Relaxed structures from a DFT study of Zr in place of Hf at the 180° domain wall on (010) in polar orthorhombic (Pca21) Hf0.5Zr0.5O2

They can include metastable forms and reference structures, such as a clean host or a free molecule. Learned potentials proposed many of the starting structures, and made any amorphous part.

The defect with the wall at one place (Hf35O144Zr37), relaxed in r2SCAN+rVV10:
216
Lattice="5.0325 5.3034 0 -5.0325 5.3034 0 -0.0003 -0.0012 45.9899" pbc="T T T"
O -1.286 4.171 0.042
O 3.746 4.171 0.042
O -3.828 6.363 0.028
O 1.204 6.363 0.028
Hf 0.005 2.586 1.226
Hf 0.005 7.89 1.226
Zr -2.457 5.414 1.262
Zr 2.576 5.414 1.262
O -0.794 0.837 2.319
O 1.718 1.991 2.272
O -0.795 6.14 2.319
O 1.718 7.294 2.272
O -0.854 3.517 2.827
O -0.854 8.82 2.827
O -3.374 4.605 2.877
O 1.659 4.605 2.877
Zr -2.559 2.836 3.923
Zr 2.474 2.836 3.923
Hf -0.046 5.198 3.946
Hf -0.045 10.502 3.946
O -1.279 1.504 4.967
O -3.809 6.534 4.965
O 1.223 6.534 4.965
O -1.279 6.808 4.967
O 1.219 3.889 5.298
O -1.281 4.147 5.299
O 3.751 4.147 5.299
O 1.219 9.193 5.298
Hf -0.03 2.533 6.327
Zr -2.544 5.502 6.333
Zr 2.488 5.502 6.333
Hf -0.03 7.837 6.327
O 1.765 2.005 7.326
O 1.765 7.308 7.326
O -0.741 6.08 7.353
O 4.291 6.08 7.353
O -0.748 3.431 8.011
O -3.274 4.655 8.038
O 1.758 4.655 8.038
O -0.748 8.734 8.011
Zr -2.554 2.854 9.034
Zr 2.478 2.853 9.034
Hf -0.04 5.179 9.04
Hf -0.04 10.482 9.04
O -1.286 1.479 10.045
O -3.817 6.556 10.044
O 1.215 6.556 10.044
O -1.287 6.782 10.045
O 1.215 3.905 10.41
O -1.287 4.13 10.41
O 3.746 4.13 10.41
O 1.215 9.209 10.411
Hf -0.038 2.525 11.414
Zr -2.554 5.506 11.421
Zr 2.479 5.506 11.421
Hf -0.038 7.829 11.414
O 1.768 2.008 12.41
O -0.738 6.075 12.437
O 4.294 6.075 12.437
O 1.768 7.311 12.41
O -0.738 3.423 13.108
O -3.265 4.659 13.135
O 1.768 4.659 13.135
O -0.738 8.726 13.108
Zr -2.554 2.854 14.124
Zr 2.479 2.853 14.124
Hf -0.039 5.176 14.13
Hf -0.039 10.48 14.13
O -1.288 1.477 15.135
O -3.819 6.556 15.134
O 1.214 6.556 15.134
O -1.287 6.78 15.135
O 1.214 3.903 15.501
O -1.287 4.13 15.5
O 3.746 4.129 15.499
O 1.214 9.207 15.501
Hf -0.041 2.526 16.504
Zr -2.556 5.504 16.511
Zr 2.477 5.504 16.511
Hf -0.041 7.83 16.504
O 1.757 2.001 17.507
O -0.75 6.082 17.535
O 4.284 6.08 17.533
O 1.757 7.305 17.506
O -0.743 3.427 18.192
O -3.268 4.656 18.22
O 1.763 4.655 18.219
O -0.742 8.73 18.192
Zr -2.547 2.847 19.211
Zr 2.488 2.848 19.211
Hf -0.032 5.181 19.216
Hf -0.032 10.487 19.219
O -1.283 1.494 20.242
O 1.216 6.538 20.245
O -1.284 6.796 20.248
O -3.815 6.538 20.252
O 1.222 3.876 20.58
O -1.28 4.152 20.579
O 3.751 4.154 20.575
O 1.222 9.183 20.582
Hf -0.05 2.544 21.599
Zr -2.559 5.483 21.621
Zr 2.466 5.483 21.619
Hf -0.046 7.846 21.599
O 1.639 1.932 22.689
O -0.858 6.162 22.718
O 4.164 6.166 22.709
O 1.653 7.249 22.671
O -0.793 3.479 23.231
O -0.805 8.784 23.219
O -3.303 4.625 23.274
O 1.715 4.633 23.269
Zr -2.46 2.759 24.288
Zr 2.578 2.762 24.286
Hf 0.007 5.235 24.32
Zr 0.013 10.556 24.318
O -1.288 1.525 25.519
O 1.208 3.713 25.521
O -1.281 6.823 25.504
O 1.214 9.011 25.531
O -1.289 4.232 25.568
O 3.743 4.231 25.568
O -3.826 6.431 25.604
O 1.204 6.422 25.573
Hf -0.087 2.709 26.77
Zr -2.657 5.175 26.808
Zr 2.373 5.184 26.801
Hf -0.093 8.01 26.767
O -1.8 3.305 27.819
O -1.805 8.606 27.812
O 0.71 4.459 27.86
O 0.709 9.76 27.863
O 0.764 1.78 28.378
O -1.744 5.994 28.42
O 3.287 5.991 28.419
O 0.769 7.079 28.366
Hf -0.041 0.096 29.489
Hf -0.04 5.398 29.488
Zr -2.56 7.762 29.466
Zr 2.473 7.761 29.466
O 1.192 3.789 30.51
O -1.309 4.062 30.508
O 3.722 4.062 30.508
O 1.192 9.091 30.511
O -1.307 1.404 30.841
O -3.838 6.449 30.844
O 1.194 6.448 30.84
O -1.306 6.708 30.84
Hf -0.057 2.759 31.87
Zr -2.575 5.094 31.876
Zr 2.457 5.095 31.876
Hf -0.057 8.063 31.87
O -1.851 3.288 32.87
O 0.655 4.515 32.897
O -1.851 8.591 32.87
O 0.655 9.818 32.897
O 0.66 1.861 33.554
O -1.846 5.941 33.581
O 3.187 5.941 33.581
O 0.661 7.163 33.553
Hf -0.05 0.112 34.583
Hf -0.05 5.415 34.583
Zr -2.567 7.742 34.576
Zr 2.465 7.742 34.576
O 1.197 3.81 35.591
O -1.304 4.04 35.59
O 3.728 4.04 35.59
O 1.197 9.113 35.591
O -1.305 1.388 35.953
O -3.836 6.462 35.952
O 1.197 6.462 35.952
O -1.304 6.692 35.952
Hf -0.05 2.763 36.959
Zr -2.568 5.09 36.965
Zr 2.465 5.09 36.965
Hf -0.05 8.066 36.959
O -1.846 3.289 37.962
O 0.66 4.511 37.989
O -1.846 8.592 37.962
O 0.66 9.814 37.989
O 0.653 1.862 38.646
O 0.654 7.165 38.646
O -1.852 5.938 38.673
O 3.18 5.938 38.673
Hf -0.059 0.106 39.672
Hf -0.059 5.409 39.672
Zr -2.577 7.745 39.665
Zr 2.456 7.745 39.666
O 1.193 3.795 40.701
O -1.308 4.054 40.702
O 3.725 4.054 40.702
O 1.193 9.098 40.701
O -1.312 1.409 41.035
O -3.843 6.438 41.032
O 1.19 6.438 41.032
O -1.312 6.712 41.035
Hf -0.043 2.744 42.053
Zr -2.562 5.107 42.076
Zr 2.47 5.107 42.076
Hf -0.043 8.048 42.053
O -1.746 3.338 43.123
O -1.746 8.642 43.123
O 0.766 4.425 43.173
O 0.766 9.728 43.174
O 0.706 1.802 43.68
O -1.807 5.952 43.727
O 3.226 5.952 43.727
O 0.706 7.105 43.68
Zr 2.368 2.529 44.737
Zr 2.368 7.832 44.737
Hf -0.094 5.356 44.773
Hf 4.938 5.356 44.773
O -1.293 1.58 45.971
O 1.199 3.772 45.958
O -1.293 6.883 45.971
O 1.199 9.075 45.959

The defect with the wall at one place (Hf35O144Zr37), relaxed in r2SCAN+rVV10:
216
Lattice="5.0325 5.3034 0 -5.0325 5.3034 0 -0.0003 -0.0012 45.9899" pbc="T T T"
O -1.288 4.17 0.044
O 3.744 4.17 0.043
O -3.831 6.362 0.028
O 1.202 6.362 0.028
Hf 0.003 2.586 1.226
Hf 0.003 7.89 1.226
Zr -2.458 5.415 1.262
Zr 2.575 5.415 1.262
O -0.796 0.839 2.319
O 1.717 1.993 2.271
O -0.796 6.142 2.319
O 1.717 7.296 2.271
O -0.855 3.519 2.827
O -0.855 8.822 2.827
O -3.375 4.606 2.877
O 1.658 4.606 2.877
Zr -2.56 2.837 3.922
Zr 2.473 2.837 3.922
Hf -0.046 5.2 3.946
Hf -0.046 10.504 3.946
O -1.279 1.507 4.967
O -3.81 6.537 4.964
O 1.222 6.537 4.964
O -1.279 6.81 4.967
O 1.219 3.891 5.298
O -1.281 4.15 5.299
O 3.751 4.15 5.299
O 1.219 9.195 5.298
Hf -0.03 2.536 6.326
Zr -2.544 5.505 6.332
Zr 2.488 5.505 6.333
Hf -0.03 7.839 6.327
O 1.765 2.009 7.325
O 1.765 7.312 7.325
O -0.741 0.78 7.352
O -0.74 6.083 7.352
O -0.747 3.435 8.011
O -3.274 4.658 8.038
O 1.759 4.658 8.038
O -0.747 8.738 8.011
Zr -2.554 2.857 9.033
Zr 2.479 2.857 9.033
Hf -0.039 5.183 9.04
Hf -0.039 10.486 9.04
O -1.286 1.483 10.045
O -3.817 6.561 10.044
O 1.216 6.561 10.044
O -1.286 6.786 10.044
O 1.216 3.91 10.41
O -1.285 4.134 10.409
O 3.747 4.134 10.41
O 1.216 9.213 10.41
Hf -0.037 2.53 11.414
Zr -2.552 5.511 11.42
Zr 2.481 5.511 11.42
Hf -0.037 7.833 11.414
O -0.735 0.776 12.435
O 1.771 2.014 12.408
O -0.735 6.079 12.435
O 1.771 7.317 12.409
O -0.736 3.428 13.108
O -3.262 4.665 13.135
O 1.77 4.665 13.135
O -0.735 8.731 13.108
Zr -2.552 2.86 14.123
Zr 2.48 2.86 14.123
Hf -0.037 5.181 14.13
Hf -0.037 10.485 14.129
O -1.285 1.481 15.132
O -3.816 6.563 15.131
O 1.216 6.563 15.132
O -1.285 6.784 15.132
O 1.216 3.912 15.501
O -1.285 4.132 15.501
O 3.748 4.132 15.501
O 1.216 9.215 15.501
Hf -0.037 2.529 16.502
Zr -2.553 5.511 16.509
Zr 2.481 5.511 16.509
Hf -0.037 7.833 16.502
O -0.735 0.775 17.524
O 1.771 2.014 17.497
O -0.736 6.08 17.525
O 1.77 7.316 17.497
O -0.735 3.427 18.197
O -3.261 4.666 18.225
O 1.771 4.665 18.225
O -0.734 8.73 18.198
Zr -2.552 2.859 19.212
Zr 2.482 2.859 19.212
Hf -0.037 5.18 19.217
Hf -0.037 10.485 19.22
O -1.286 1.481 20.22
O -3.816 6.562 20.224
O 1.215 6.561 20.221
O -1.286 6.784 20.225
O 1.217 3.907 20.589
O -1.284 4.133 20.589
O 3.747 4.134 20.588
O 1.217 9.213 20.591
Hf -0.039 2.532 21.591
Zr -2.552 5.509 21.599
Zr 2.474 5.508 21.598
Hf -0.037 7.832 21.593
O 1.752 1.997 22.604
O -0.744 6.08 22.621
O 4.28 6.084 22.611
O 1.759 7.306 22.597
O -0.732 3.424 23.287
O -3.252 4.652 23.309
O 1.771 4.657 23.31
O -0.745 8.724 23.279
Zr 2.49 2.85 24.305
Zr -2.542 2.853 24.305
Hf -0.026 5.187 24.309
Zr -0.03 10.498 24.306
O -1.282 1.506 25.35
O 1.223 6.541 25.34
O -1.276 6.801 25.337
O -3.804 6.547 25.353
O 1.226 3.886 25.674
O -1.274 4.161 25.67
O 3.754 4.153 25.676
O 1.232 9.183 25.681
Hf -0.041 2.551 26.697
Zr -2.554 5.486 26.72
Zr 2.475 5.49 26.719
Hf -0.043 7.851 26.693
O 1.658 1.952 27.771
O -0.852 6.17 27.813
O 4.179 6.171 27.816
O 1.658 7.255 27.766
O -0.796 3.492 28.322
O -0.793 8.794 28.321
O -3.312 4.643 28.371
O 1.718 4.643 28.369
Zr -2.456 2.762 29.379
Zr 2.578 2.763 29.379
Hf 0.005 5.238 29.416
Hf 0.006 10.542 29.415
O -1.286 1.518 30.598
O 1.204 3.709 30.613
O -1.285 6.821 30.597
O 1.205 9.012 30.614
O -1.292 4.231 30.661
O 3.741 4.232 30.662
O -3.834 6.422 30.677
O 1.199 6.421 30.675
Hf -0.093 2.702 31.858
Zr -2.665 5.177 31.895
Zr 2.367 5.178 31.895
Hf -0.093 8.005 31.858
O -1.805 3.297 32.906
O -1.805 8.601 32.905
O 0.709 4.448 32.954
O 0.708 9.751 32.954
O 0.766 1.768 33.457
O -1.746 5.988 33.507
O 3.286 5.987 33.508
O 0.767 7.071 33.457
Hf -0.046 0.087 34.578
Hf -0.046 5.391 34.578
Zr -2.565 7.756 34.554
Zr 2.467 7.756 34.554
O 1.187 3.779 35.602
O -1.315 4.059 35.6
O 3.717 4.059 35.6
O 1.187 9.082 35.602
O -1.312 1.401 35.928
O -3.844 6.439 35.93
O 1.188 6.439 35.93
O -1.312 6.705 35.928
Hf -0.061 2.75 36.96
Zr -2.579 5.09 36.967
Zr 2.453 5.09 36.967
Hf -0.061 8.053 36.96
O -1.843 3.288 37.968
O 0.663 4.5 37.995
O -1.843 8.592 37.968
O 0.663 9.803 37.996
O 0.663 1.848 38.636
O 0.663 7.151 38.636
O -1.844 5.94 38.663
O 3.189 5.94 38.663
Hf -0.061 0.098 39.671
Hf -0.061 5.402 39.671
Zr -2.579 7.742 39.664
Zr 2.453 7.742 39.664
O 1.189 3.787 40.702
O -1.311 4.052 40.704
O 3.721 4.052 40.704
O 1.189 9.091 40.702
O -1.315 1.407 41.032
O -3.846 6.431 41.03
O 1.187 6.431 41.03
O -1.315 6.71 41.032
Hf -0.047 2.739 42.053
Zr -2.566 5.104 42.076
Zr 2.467 5.104 42.077
Hf -0.047 8.042 42.053
O -1.747 3.335 43.124
O -1.747 8.639 43.124
O 0.765 4.419 43.175
O 0.765 9.723 43.175
O 0.706 1.796 43.678
O -1.807 5.949 43.726
O 3.226 5.949 43.726
O 0.706 7.099 43.678
Zr 2.365 2.526 44.736
Zr 2.365 7.83 44.736
Hf -0.095 5.353 44.773
Hf 4.937 5.353 44.773
O -1.295 1.579 45.97
O 1.196 3.77 45.956
O -1.295 6.882 45.97
O 1.196 9.074 45.957
